Relaxed structures from a DFT study of the aqueous cleavage of the Si-F bond of Si(OH)3-F by water (helped by F⁻); 3 further explicit waters

They can include metastable forms and fragments. Learned potentials proposed many of the starting structures.

The reactants' complex (2 F, 11 H, 7 O and 1 Si atoms, charge -1, singlet), relaxed in B3LYP-D4 in a continuum of water:
21
pbc="F F F"
O 2.065 0.593 1.204
Si 0.764 1.48 1.619
O 0.259 2.452 0.417
O -0.421 0.627 2.313
F 1.292 2.463 2.783
O 1.694 -0.864 -1.022
F -1.756 -0.966 0.912
O -0.084 -2.651 -0.11
O 0.004 1.186 -1.905
O -2.443 0.07 -1.365
H 2.011 0.035 0.382
H 0.16 2.039 -0.492
H -0.972 -0.016 1.75
H 1.09 -1.599 -0.721
H 2.43 -1.286 -1.489
H -0.744 -2.036 0.325
H 0.269 -3.197 0.608
H -0.896 0.79 -1.787
H 0.625 0.439 -1.753
H -2.234 -0.313 -0.466
H -3.112 0.751 -1.203

The products' complex (2 F, 11 H, 7 O and 1 Si atoms, charge -1, singlet), relaxed in B3LYP-D4 in a continuum of water:
21
pbc="F F F"
O 1.435 -0.857 1.296
Si 1.661 -0.648 -0.306
O 0.993 -1.815 -1.22
O 1.073 0.824 -0.757
F -0.757 0.163 2.201
O -1.526 0.987 -1.656
F -1.319 -2.648 -0.418
O 0.295 2.377 1.287
O -2.221 -0.604 0.353
O 3.262 -0.77 -0.654
H 0.592 -0.5 1.701
H 0.1 -2.167 -0.94
H 0.866 1.478 -0.032
H -0.192 1.622 1.715
H -0.554 0.926 -1.493
H -1.641 -0.28 1.143
H -0.392 2.999 1.003
H -1.813 -1.592 0.007
H -2.041 0.031 -0.405
H 3.849 -0.078 -0.315
H -1.671 0.551 -2.51

An intermediate (2 F, 11 H, 7 O and 1 Si atoms, charge -1, singlet), relaxed in B3LYP-D4 in a continuum of water:
21
pbc="F F F"
O 1.722 -1.649 -1.185
Si 0.538 -0.609 -1.73
O -1.048 -0.841 -1.228
O 0.898 0.774 -2.591
F 0.286 -1.528 -3.165
O 0.857 0.371 -0.215
F 0.871 -0.589 2.038
O -1.316 -1.977 1.358
O -0.483 1.457 2.951
O -0.633 2.455 0.417
H 1.859 -2.415 -1.76
H -1.581 -1.344 -1.863
H 0.802 0.67 -3.549
H 0.309 1.202 -0.085
H 0.897 -0.089 0.718
H -1.338 -1.637 0.439
H -0.513 -1.535 1.723
H -1.328 1.125 3.29
H 0.026 0.645 2.677
H -0.175 3.308 0.381
H -0.65 2.205 1.378

An intermediate (2 F, 11 H, 7 O and 1 Si atoms, charge -1, singlet), relaxed in B3LYP-D4 in a continuum of water:
21
pbc="F F F"
O -0.323 -1.993 0.925
Si -0.557 -0.399 1.427
O -2.02 0.102 2.073
O 0.733 0.685 1.283
F 0.009 -0.833 3.029
O 1.745 1.972 -0.876
F -2.302 2.107 -0.566
O 0.569 0.056 -2.396
O 1.026 -2.548 -1.457
O -1.164 0.042 -0.162
H 0.044 -2.557 1.621
H -2.059 0.009 3.035
H 1.328 0.685 2.047
H 1.363 1.56 -0.059
H 1.325 2.843 -0.94
H 1.037 0.828 -1.988
H 0.128 0.393 -3.19
H 0.547 -2.41 -0.61
H 0.934 -1.681 -1.903
H -0.555 -0.074 -0.922
H -1.808 1.215 -0.372
